Relaxed structures from a DFT study of Ti on Ir's site at the 1/2⟨110⟩ edge dislocation in Ir (Fm-3m)

They can include metastable forms and reference structures, such as a clean host or a free molecule. Learned potentials proposed many of the starting structures, and made any amorphous part.

The defect in the dipole's cell (Ir743Ti), relaxed in PBEsol with the first 502 atoms held:
744
Lattice="42.242 0 0 0.0701 26.5451 2.3458 0 0 9.383" pbc="T T T"
Ir 19.674 1.133 0.743
Ir 16.853 1.278 0.72
Ir 14.026 1.4 0.69
Ir 28.224 7.383 0.734
Ir 30.926 7.353 0.733
Ir 33.63 7.372 0.733
Ir 36.332 7.435 0.734
Ir 25.526 7.457 0.736
Ir 39.026 7.532 0.736
Ir 22.84 7.565 0.741
Ir 41.702 7.654 0.747
Ir 30.897 0.72 0.81
Ir 33.708 0.748 0.805
Ir 28.086 0.762 0.802
Ir 36.507 0.834 0.788
Ir 25.286 0.861 0.784
Ir 22.484 0.992 0.763
Ir 39.303 0.955 0.769
Ir 42.103 1.085 0.75
Ir 20.177 7.7 0.76
Ir 2.107 7.796 0.775
Ir 17.555 7.863 0.803
Ir 4.707 7.96 0.83
Ir 7.276 8.044 0.896
Ir 9.841 8.022 0.949
Ir 12.414 8.031 0.931
Ir 14.977 8.009 0.867
Ir 6.8 3.602 1.431
Ir 9.733 3.622 1.377
Ir 12.665 3.618 1.392
Ir 26.747 3.003 1.547
Ir 23.969 3.109 1.533
Ir 37.836 3.08 1.538
Ir 21.181 3.238 1.515
Ir 40.616 3.198 1.523
Ir 1.162 3.329 1.503
Ir 18.383 3.382 1.49
Ir 3.962 3.468 1.474
Ir 15.565 3.534 1.456
Ir 26.924 9.634 1.507
Ir 29.598 9.582 1.502
Ir 32.273 9.576 1.502
Ir 34.949 9.616 1.505
Ir 24.257 9.728 1.515
Ir 37.622 9.698 1.511
Ir 40.283 9.813 1.522
Ir 0.686 9.95 1.541
Ir 21.604 9.854 1.529
Ir 32.251 16.246 1.454
Ir 27.051 16.293 1.478
Ir 29.657 16.252 1.456
Ir 34.857 16.272 1.474
Ir 24.436 16.409 1.514
Ir 37.472 16.372 1.509
Ir 21.813 16.566 1.547
Ir 29.52 2.937 1.554
Ir 32.292 2.931 1.555
Ir 35.063 2.984 1.55
Ir 18.97 10.005 1.554
Ir 13.737 10.248 1.623
Ir 16.351 10.158 1.589
Ir 19.172 16.71 1.567
Ir 8.284 5.759 2.011
Ir 11.192 5.761 1.983
Ir 14.15 5.728 2.069
Ir 30.959 18.503 2.138
Ir 17.116 5.632 2.23
Ir 5.264 5.703 2.182
Ir 25.824 18.547 2.247
Ir 28.391 18.484 2.179
Ir 33.528 18.474 2.174
Ir 36.094 18.517 2.24
Ir 30.916 5.138 2.314
Ir 25.435 5.249 2.306
Ir 28.178 5.171 2.312
Ir 33.652 5.159 2.313
Ir 36.393 5.227 2.308
Ir 39.138 5.327 2.3
Ir 22.684 5.359 2.296
Ir 41.892 5.447 2.288
Ir 19.923 5.49 2.277
Ir 2.424 5.579 2.26
Ir 28.289 11.823 2.272
Ir 30.942 11.795 2.265
Ir 33.597 11.81 2.27
Ir 25.635 11.898 2.285
Ir 36.253 11.873 2.282
Ir 22.99 12.017 2.301
Ir 38.904 11.98 2.296
Ir 20.355 12.164 2.323
Ir 23.235 18.714 2.306
Ir 20.597 18.867 2.339
Ir 21.048 25.434 2.341
Ir 18.241 25.573 2.321
Ir 17.726 12.317 2.352
Ir 29.523 25.076 2.418
Ir 32.396 25.071 2.42
Ir 35.229 25.132 2.395
Ir 26.69 25.154 2.39
Ir 23.864 25.29 2.364
Ir 38.052 25.254 2.368
Ir 29.635 14.025 3.025
Ir 32.262 14.019 3.023
Ir 27.004 14.073 3.048
Ir 34.894 14.053 3.044
Ir 26.686 0.806 3.139
Ir 35.109 0.785 3.143
Ir 23.885 0.924 3.119
Ir 37.904 0.892 3.124
Ir 40.702 1.019 3.105
Ir 21.08 1.062 3.099
Ir 18.266 1.205 3.077
Ir 15.44 1.345 3.052
Ir 26.874 7.415 3.08
Ir 29.575 7.362 3.079
Ir 32.278 7.357 3.079
Ir 34.981 7.399 3.079
Ir 24.181 7.507 3.083
Ir 37.68 7.48 3.08
Ir 21.505 7.63 3.094
Ir 40.367 7.59 3.086
Ir 0.788 7.722 3.104
Ir 18.86 7.777 3.123
Ir 3.413 7.877 3.145
Ir 37.529 14.145 3.074
Ir 24.372 14.179 3.08
Ir 21.742 14.33 3.109
Ir 19.109 14.479 3.132
Ir 19.435 21.139 3.143
Ir 29.49 0.733 3.153
Ir 32.305 0.725 3.155
Ir 16.264 7.949 3.179
Ir 5.994 8.019 3.209
Ir 13.695 8.034 3.247
Ir 36.879 20.834 3.233
Ir 25.017 20.865 3.222
Ir 22.2 21.005 3.166
Ir 8.557 8.041 3.273
Ir 11.129 8.018 3.297
Ir 28.017 20.781 3.396
Ir 33.872 20.767 3.407
Ir 30.95 20.757 3.455
Ir 8.262 3.624 3.741
Ir 11.193 3.619 3.722
Ir 19.783 3.308 3.849
Ir 2.56 3.398 3.836
Ir 5.374 3.54 3.803
Ir 16.979 3.456 3.82
Ir 14.134 3.597 3.773
Ir 28.261 9.602 3.85
Ir 30.936 9.573 3.847
Ir 33.611 9.59 3.849
Ir 30.954 16.247 3.798
Ir 25.744 16.341 3.842
Ir 28.356 16.264 3.81
Ir 33.552 16.252 3.807
Ir 36.164 16.313 3.837
Ir 30.906 2.926 3.9
Ir 28.134 2.964 3.897
Ir 33.677 2.951 3.899
Ir 36.449 3.028 3.89
Ir 25.36 3.052 3.886
Ir 39.225 3.137 3.877
Ir 22.576 3.172 3.871
Ir 42.009 3.262 3.859
Ir 25.59 9.676 3.856
Ir 36.286 9.652 3.853
Ir 22.928 9.787 3.867
Ir 38.954 9.752 3.861
Ir 20.285 9.927 3.886
Ir 41.608 9.879 3.876
Ir 17.659 10.085 3.916
Ir 38.783 16.446 3.872
Ir 23.126 16.487 3.878
Ir 20.495 16.641 3.904
Ir 17.845 16.773 3.92
Ir 20.944 23.258 3.926
Ir 18.154 23.39 3.906
Ir 15.043 10.213 3.953
Ir 35.338 22.936 3.996
Ir 26.57 22.961 3.989
Ir 23.743 23.113 3.952
Ir 38.165 23.075 3.957
Ir 29.488 22.9 4.053
Ir 32.415 22.896 4.056
Ir 9.744 5.763 4.33
Ir 6.777 5.737 4.43
Ir 12.648 5.752 4.35
Ir 15.676 5.691 4.517
Ir 29.673 18.494 4.498
Ir 32.246 18.492 4.493
Ir 24.061 5.301 4.647
Ir 37.765 5.274 4.65
Ir 21.305 5.423 4.634
Ir 40.514 5.385 4.641
Ir 1.031 5.513 4.623
Ir 3.833 5.646 4.58
Ir 18.526 5.561 4.604
Ir 29.616 11.803 4.613
Ir 32.269 11.797 4.612
Ir 34.925 11.836 4.621
Ir 26.962 11.855 4.624
Ir 37.58 11.921 4.634
Ir 24.311 11.953 4.638
Ir 27.109 18.498 4.558
Ir 34.81 18.48 4.551
Ir 24.535 18.626 4.624
Ir 37.382 18.587 4.618
Ir 29.547 5.148 4.66
Ir 32.284 5.142 4.66
Ir 26.807 5.205 4.655
Ir 35.022 5.188 4.657
Ir 40.225 12.045 4.651
Ir 21.671 12.089 4.657
Ir 19.04 12.241 4.683
Ir 16.41 12.382 4.713
Ir 21.922 18.794 4.672
Ir 19.265 18.933 4.693
Ir 25.277 25.217 4.721
Ir 36.641 25.188 4.726
Ir 39.46 25.323 4.703
Ir 22.454 25.363 4.698
Ir 19.644 25.504 4.677
Ir 16.84 25.638 4.656
Ir 28.104 25.104 4.752
Ir 30.959 25.069 4.769
Ir 33.817 25.09 4.755
Ir 19.675 1.132 5.434
Ir 42.103 1.085 5.442
Ir 16.853 1.279 5.411
Ir 14.027 1.4 5.381
Ir 28.224 7.383 5.425
Ir 30.926 7.353 5.424
Ir 33.63 7.372 5.425
Ir 36.332 7.435 5.425
Ir 25.526 7.457 5.427
Ir 39.026 7.532 5.428
Ir 22.84 7.565 5.433
Ir 41.702 7.653 5.439
Ir 28.32 14.043 5.38
Ir 30.949 14.017 5.367
Ir 33.577 14.03 5.377
Ir 25.687 14.118 5.41
Ir 36.212 14.091 5.404
Ir 38.845 14.211 5.434
Ir 23.057 14.252 5.441
Ir 30.897 0.719 5.501
Ir 33.708 0.748 5.496
Ir 28.086 0.762 5.494
Ir 36.507 0.834 5.479
Ir 25.286 0.861 5.475
Ir 22.484 0.992 5.455
Ir 39.303 0.955 5.46
Ir 20.177 7.7 5.451
Ir 2.107 7.796 5.467
Ir 17.555 7.863 5.494
Ir 4.706 7.96 5.521
Ir 20.427 14.406 5.467
Ir 17.789 14.546 5.487
Ir 23.603 20.935 5.532
Ir 38.296 20.897 5.538
Ir 20.814 21.075 5.497
Ir 18.057 21.2 5.483
Ir 7.276 8.044 5.588
Ir 9.841 8.022 5.641
Ir 12.414 8.031 5.622
Ir 14.977 8.009 5.559
Ir 26.485 20.814 5.643
Ir 35.393 20.793 5.664
Ir 29.5 20.763 5.789
Ir 32.4 20.757 5.793
Ir 15.564 3.534 6.148
Ir 6.8 3.602 6.122
Ir 9.733 3.622 6.068
Ir 12.665 3.618 6.084
Ir 32.252 16.246 6.146
Ir 29.657 16.252 6.147
Ir 29.52 2.937 6.245
Ir 32.292 2.931 6.246
Ir 26.747 3.003 6.238
Ir 35.063 2.984 6.241
Ir 23.969 3.109 6.225
Ir 37.836 3.08 6.229
Ir 21.181 3.238 6.207
Ir 40.616 3.198 6.214
Ir 1.162 3.329 6.194
Ir 18.384 3.381 6.181
Ir 3.962 3.468 6.166
Ir 26.924 9.634 6.198
Ir 29.598 9.582 6.194
Ir 32.273 9.576 6.193
Ir 34.949 9.616 6.197
Ir 24.257 9.728 6.206
Ir 37.622 9.698 6.203
Ir 40.283 9.813 6.213
Ir 0.686 9.95 6.232
Ir 21.604 9.854 6.221
Ir 18.97 10.005 6.245
Ir 27.051 16.293 6.17
Ir 34.857 16.272 6.165
Ir 24.436 16.409 6.206
Ir 37.472 16.372 6.201
Ir 21.813 16.566 6.238
Ir 13.737 10.248 6.314
Ir 16.351 10.158 6.28
Ir 19.172 16.71 6.259
Ir 25.15 23.037 6.315
Ir 36.757 23.004 6.319
Ir 22.343 23.187 6.283
Ir 19.548 23.326 6.261
Ir 28.011 22.911 6.367
Ir 30.954 22.9 6.408
Ir 33.889 22.899 6.375
Ir 8.284 5.759 6.702
Ir 11.192 5.761 6.675
Ir 14.15 5.728 6.76
Ir 30.959 18.503 6.829
Ir 17.116 5.632 6.922
Ir 5.264 5.703 6.873
Ir 25.824 18.547 6.938
Ir 28.391 18.484 6.871
Ir 33.528 18.475 6.865
Ir 36.094 18.518 6.931
Ir 30.916 5.138 7.006
Ir 25.435 5.249 6.998
Ir 28.178 5.17 7.004
Ir 33.652 5.159 7.005
Ir 36.393 5.227 7
Ir 39.138 5.327 6.992
Ir 22.684 5.359 6.987
Ir 41.892 5.447 6.98
Ir 19.923 5.49 6.968
Ir 2.424 5.579 6.952
Ir 28.289 11.823 6.963
Ir 30.942 11.795 6.957
Ir 33.597 11.81 6.962
Ir 25.635 11.898 6.976
Ir 36.253 11.873 6.973
Ir 22.99 12.017 6.993
Ir 38.904 11.98 6.988
Ir 20.355 12.164 7.015
Ir 17.726 12.317 7.043
Ir 23.235 18.714 6.997
Ir 20.597 18.867 7.031
Ir 21.048 25.434 7.033
Ir 18.241 25.573 7.013
Ir 29.523 25.076 7.109
Ir 32.396 25.071 7.111
Ir 35.229 25.132 7.087
Ir 26.691 25.154 7.082
Ir 23.864 25.29 7.055
Ir 38.052 25.254 7.06
Ir 15.44 1.345 7.743
Ir 29.635 14.025 7.717
Ir 32.262 14.019 7.715
Ir 27.004 14.073 7.74
Ir 34.894 14.053 7.735
Ir 29.49 0.733 7.845
Ir 32.305 0.726 7.846
Ir 26.686 0.806 7.831
Ir 35.109 0.785 7.834
Ir 23.885 0.924 7.811
Ir 37.904 0.892 7.816
Ir 40.702 1.019 7.797
Ir 21.08 1.062 7.791
Ir 18.266 1.205 7.769
Ir 26.874 7.415 7.772
Ir 29.575 7.362 7.77
Ir 32.278 7.357 7.77
Ir 34.981 7.399 7.771
Ir 24.181 7.507 7.775
Ir 37.68 7.48 7.772
Ir 21.505 7.63 7.786
Ir 40.367 7.59 7.777
Ir 0.788 7.722 7.796
Ir 18.86 7.777 7.815
Ir 3.413 7.877 7.837
Ir 37.529 14.145 7.766
Ir 24.372 14.179 7.771
Ir 21.742 14.33 7.801
Ir 19.109 14.479 7.824
Ir 19.435 21.139 7.835
Ir 16.264 7.949 7.87
Ir 5.994 8.019 7.9
Ir 13.695 8.034 7.938
Ir 36.879 20.834 7.925
Ir 25.017 20.865 7.913
Ir 22.2 21.005 7.857
Ir 8.558 8.041 7.964
Ir 11.129 8.018 7.988
Ir 28.017 20.781 8.088
Ir 30.95 20.757 8.147
Ir 33.872 20.767 8.099
Ir 8.262 3.625 8.433
Ir 11.194 3.619 8.413
Ir 19.783 3.308 8.541
Ir 2.56 3.398 8.527
Ir 5.374 3.54 8.494
Ir 16.979 3.456 8.511
Ir 14.134 3.597 8.465
Ir 28.261 9.602 8.542
Ir 30.935 9.573 8.539
Ir 33.611 9.59 8.54
Ir 25.59 9.676 8.547
Ir 36.286 9.652 8.545
Ir 30.954 16.247 8.49
Ir 25.744 16.341 8.533
Ir 28.356 16.264 8.501
Ir 33.552 16.252 8.499
Ir 36.164 16.312 8.528
Ir 30.906 2.926 8.592
Ir 28.134 2.964 8.589
Ir 33.677 2.951 8.591
Ir 36.449 3.028 8.582
Ir 25.359 3.052 8.578
Ir 39.225 3.137 8.568
Ir 22.576 3.172 8.562
Ir 42.009 3.262 8.551
Ir 22.928 9.787 8.558
Ir 38.954 9.752 8.553
Ir 20.285 9.927 8.577
Ir 41.608 9.879 8.567
Ir 17.659 10.085 8.608
Ir 15.043 10.213 8.644
Ir 38.783 16.446 8.564
Ir 23.126 16.487 8.569
Ir 20.495 16.641 8.596
Ir 17.845 16.773 8.612
Ir 23.743 23.113 8.644
Ir 38.165 23.075 8.649
Ir 20.944 23.258 8.617
Ir 18.154 23.39 8.598
Ir 29.487 22.9 8.744
Ir 32.415 22.896 8.747
Ir 35.338 22.936 8.687
Ir 26.57 22.961 8.68
Ir 9.744 5.764 9.022
Ir 12.648 5.752 9.041
Ir 6.776 5.737 9.122
Ir 15.676 5.691 9.209
Ir 27.109 18.498 9.25
Ir 29.673 18.494 9.189
Ir 32.246 18.492 9.185
Ir 34.81 18.48 9.243
Ir 26.807 5.205 9.347
Ir 35.022 5.188 9.348
Ir 24.061 5.301 9.339
Ir 37.765 5.274 9.342
Ir 21.305 5.423 9.326
Ir 40.515 5.385 9.332
Ir 1.031 5.513 9.315
Ir 3.833 5.646 9.271
Ir 18.526 5.561 9.295
Ir 29.616 11.803 9.304
Ir 32.269 11.797 9.303
Ir 34.925 11.836 9.313
Ir 26.962 11.855 9.315
Ir 37.58 11.921 9.326
Ir 24.311 11.953 9.33
Ir 40.225 12.045 9.342
Ir 21.671 12.089 9.349
Ir 24.535 18.626 9.316
Ir 37.382 18.586 9.31
Ir 16.84 25.638 9.348
Ir 29.547 5.148 9.351
Ir 32.284 5.142 9.352
Ir 19.04 12.241 9.374
Ir 16.41 12.382 9.404
Ir 21.922 18.794 9.363
Ir 19.265 18.933 9.385
Ir 28.104 25.105 9.444
Ir 33.817 25.09 9.447
Ir 25.277 25.217 9.413
Ir 36.641 25.188 9.417
Ir 39.46 25.323 9.395
Ir 22.454 25.363 9.389
Ir 19.644 25.504 9.369
Ir 30.959 25.069 9.461
Ir 28.32 14.043 10.071
Ir 30.949 14.017 10.059
Ir 33.577 14.03 10.068
Ir 25.687 14.118 10.101
Ir 36.212 14.091 10.096
Ir 38.845 14.211 10.126
Ir 23.057 14.252 10.132
Ir 20.427 14.406 10.159
Ir 17.789 14.546 10.179
Ir 23.603 20.935 10.224
Ir 38.296 20.897 10.23
Ir 20.814 21.075 10.189
Ir 18.057 21.2 10.175
Ir 26.485 20.814 10.335
Ir 35.392 20.793 10.356
Ir 29.5 20.763 10.481
Ir 32.401 20.757 10.484
Ir 25.15 23.037 11.006
Ir 36.757 23.004 11.011
Ir 22.343 23.187 10.975
Ir 19.548 23.326 10.952
Ir 28.011 22.911 11.059
Ir 30.954 22.9 11.099
Ir 33.889 22.899 11.067
Ir 2.668 1.221 0.73
Ir 5.489 1.353 0.707
Ir 8.314 1.439 0.678
Ir 11.181 1.45 0.668
Ir 40.095 16.521 1.542
Ir 3.313 10.1 1.57
Ir 5.931 10.223 1.606
Ir 8.54 10.27 1.633
Ir 11.137 10.271 1.638
Ir 0.492 16.662 1.563
Ir 3.152 16.787 1.577
Ir 16.514 16.827 1.579
Ir 5.824 16.891 1.589
Ir 8.488 16.947 1.593
Ir 11.166 16.946 1.589
Ir 13.844 16.907 1.585
Ir 41.544 12.114 2.315
Ir 1.936 12.261 2.339
Ir 38.682 18.671 2.3
Ir 41.316 18.821 2.337
Ir 40.864 25.39 2.347
Ir 1.423 25.523 2.328
Ir 4.221 25.65 2.308
Ir 7.017 25.746 2.29
Ir 15.441 25.696 2.3
Ir 9.823 25.801 2.28
Ir 12.638 25.779 2.284
Ir 4.569 12.392 2.37
Ir 15.094 12.432 2.384
Ir 7.204 12.481 2.399
Ir 9.834 12.5 2.417
Ir 12.462 12.49 2.41
Ir 1.724 18.949 2.352
Ir 17.922 18.994 2.352
Ir 4.442 19.056 2.357
Ti 7.128 19.133 2.359
Ir 15.23 19.091 2.356
Ir 9.817 19.166 2.358
Ir 12.55 19.151 2.358
Ir 6.9 1.403 3.039
Ir 12.607 1.434 3.022
Ir 9.744 1.451 3.015
Ir 1.266 1.15 3.086
Ir 4.076 1.289 3.065
Ir 40.161 14.284 3.102
Ir 0.554 14.43 3.125
Ir 3.199 14.564 3.143
Ir 16.466 14.604 3.149
Ir 0.224 21.095 3.147
Ir 2.983 21.21 3.135
Ir 5.732 21.297 3.123
Ir 13.939 21.341 3.127
Ir 16.682 21.254 3.132
Ir 8.456 21.359 3.12
Ir 11.196 21.378 3.123
Ir 5.85 14.663 3.158
Ir 8.503 14.718 3.168
Ir 11.156 14.726 3.17
Ir 13.812 14.688 3.163
Ir 39.7 20.964 3.17
Ir 2.001 10.024 3.9
Ir 4.623 10.169 3.934
Ir 41.413 16.594 3.9
Ir 1.821 16.731 3.915
Ir 4.488 16.843 3.924
Ir 7.155 16.925 3.925
Ir 12.504 16.935 3.932
Ir 15.179 16.873 3.929
Ir 9.825 16.95 3.932
Ir 40.961 23.214 3.931
Ir 1.505 23.342 3.911
Ir 4.272 23.473 3.901
Ir 7.058 23.547 3.883
Ir 15.376 23.502 3.893
Ir 9.843 23.61 3.886
Ir 12.604 23.575 3.884
Ir 7.237 10.256 3.967
Ir 9.84 10.273 3.983
Ir 12.435 10.264 3.979
Ir 5.62 25.705 4.645
Ir 14.041 25.745 4.637
Ir 8.417 25.783 4.629
Ir 11.23 25.796 4.626
Ir 0.62 12.188 4.672
Ir 3.253 12.332 4.699
Ir 5.886 12.441 4.729
Ir 13.777 12.469 4.744
Ir 39.99 18.75 4.668
Ir 0.399 18.889 4.695
Ir 3.085 19.008 4.702
Ir 16.582 19.047 4.701
Ir 5.784 19.098 4.691
Ir 13.887 19.127 4.706
Ir 8.472 19.155 4.69
Ir 11.179 19.166 4.704
Ir 42.264 25.457 4.684
Ir 2.824 25.585 4.664
Ir 8.521 12.492 4.755
Ir 11.148 12.502 4.76
Ir 2.668 1.22 5.422
Ir 5.489 1.353 5.398
Ir 8.315 1.44 5.369
Ir 11.181 1.449 5.361
Ir 41.478 14.358 5.46
Ir 1.874 14.497 5.48
Ir 4.523 14.62 5.496
Ir 7.176 14.677 5.522
Ir 9.829 14.728 5.516
Ir 12.486 14.711 5.513
Ir 15.139 14.652 5.502
Ir 41.088 21.03 5.501
Ir 1.607 21.154 5.484
Ir 4.353 21.263 5.472
Ir 7.094 21.337 5.467
Ir 15.31 21.301 5.475
Ir 9.831 21.381 5.464
Ir 12.565 21.365 5.467
Ir 40.095 16.521 6.233
Ir 16.763 23.45 6.244
Ir 5.672 23.506 6.23
Ir 13.988 23.544 6.232
Ir 8.445 23.575 6.222
Ir 11.217 23.592 6.23
Ir 3.313 10.1 6.261
Ir 5.931 10.222 6.298
Ir 8.541 10.27 6.324
Ir 11.136 10.271 6.329
Ir 0.492 16.664 6.255
Ir 3.15 16.788 6.266
Ir 16.514 16.827 6.271
Ir 5.82 16.885 6.277
Ir 8.492 16.94 6.282
Ir 11.168 16.945 6.279
Ir 13.844 16.909 6.277
Ir 39.565 23.145 6.288
Ir 0.115 23.279 6.266
Ir 2.896 23.402 6.251
Ir 41.544 12.115 7.006
Ir 1.936 12.261 7.03
Ir 38.678 18.671 6.992
Ir 41.309 18.822 7.028
Ir 1.733 18.95 7.044
Ir 17.927 18.994 7.044
Ir 4.41 19.055 7.049
Ir 7.128 19.131 7.05
Ir 15.237 19.091 7.048
Ir 9.85 19.166 7.05
Ir 12.54 19.152 7.049
Ir 40.863 25.39 7.039
Ir 1.423 25.522 7.021
Ir 4.221 25.648 7.001
Ir 7.017 25.747 6.984
Ir 15.441 25.696 6.992
Ir 9.824 25.799 6.973
Ir 12.638 25.779 6.977
Ir 4.569 12.394 7.059
Ir 15.094 12.433 7.075
Ir 7.204 12.477 7.089
Ir 9.835 12.503 7.106
Ir 12.462 12.49 7.101
Ir 6.901 1.405 7.728
Ir 12.611 1.436 7.714
Ir 9.741 1.452 7.707
Ir 1.263 1.153 7.778
Ir 4.077 1.29 7.756
Ir 40.161 14.284 7.793
Ir 0.554 14.43 7.816
Ir 3.195 14.562 7.833
Ir 16.466 14.604 7.841
Ir 0.226 21.094 7.838
Ir 2.981 21.211 7.83
Ir 5.726 21.303 7.818
Ir 13.938 21.338 7.817
Ir 16.683 21.254 7.824
Ir 8.461 21.364 7.814
Ir 11.198 21.379 7.817
Ir 5.847 14.663 7.855
Ir 8.505 14.718 7.866
Ir 11.159 14.725 7.861
Ir 13.813 14.688 7.854
Ir 39.7 20.963 7.861
Ir 2.003 10.027 8.592
Ir 4.623 10.169 8.625
Ir 41.412 16.594 8.591
Ir 1.821 16.73 8.611
Ir 4.483 16.837 8.623
Ir 7.155 16.92 8.628
Ir 9.831 16.946 8.631
Ir 12.505 16.934 8.627
Ir 15.18 16.872 8.62
Ir 40.963 23.214 8.622
Ir 1.506 23.342 8.604
Ir 4.289 23.456 8.589
Ir 15.374 23.501 8.583
Ir 7.059 23.564 8.563
Ir 9.826 23.59 8.574
Ir 12.602 23.575 8.576
Ir 7.238 10.258 8.656
Ir 9.84 10.273 8.675
Ir 12.434 10.267 8.67
Ir 5.617 25.706 9.337
Ir 14.04 25.744 9.329
Ir 8.42 25.784 9.321
Ir 11.231 25.797 9.319
Ir 0.619 12.187 9.363
Ir 3.253 12.334 9.391
Ir 5.887 12.44 9.421
Ir 8.519 12.492 9.447
Ir 13.778 12.468 9.436
Ir 39.99 18.75 9.359
Ir 0.399 18.889 9.381
Ir 3.086 19.005 9.393
Ir 16.583 19.046 9.392
Ir 5.785 19.097 9.409
Ir 13.888 19.127 9.392
Ir 8.472 19.153 9.409
Ir 11.179 19.164 9.395
Ir 42.265 25.457 9.375
Ir 2.824 25.586 9.357
Ir 11.148 12.503 9.453
Ir 41.477 14.356 10.151
Ir 1.871 14.497 10.171
Ir 4.512 14.597 10.184
Ir 7.176 14.698 10.204
Ir 9.839 14.707 10.206
Ir 12.488 14.712 10.205
Ir 15.141 14.651 10.193
Ir 41.088 21.03 10.192
Ir 1.606 21.153 10.18
Ir 4.359 21.258 10.172
Ir 7.094 21.334 10.168
Ir 15.31 21.301 10.166
Ir 9.824 21.376 10.164
Ir 12.566 21.363 10.164
Ir 2.901 23.401 10.941
Ir 16.764 23.45 10.936
Ir 5.676 23.506 10.928
Ir 13.988 23.543 10.925
Ir 8.441 23.575 10.92
Ir 11.212 23.59 10.921
Ir 39.565 23.146 10.98
Ir 0.115 23.279 10.958
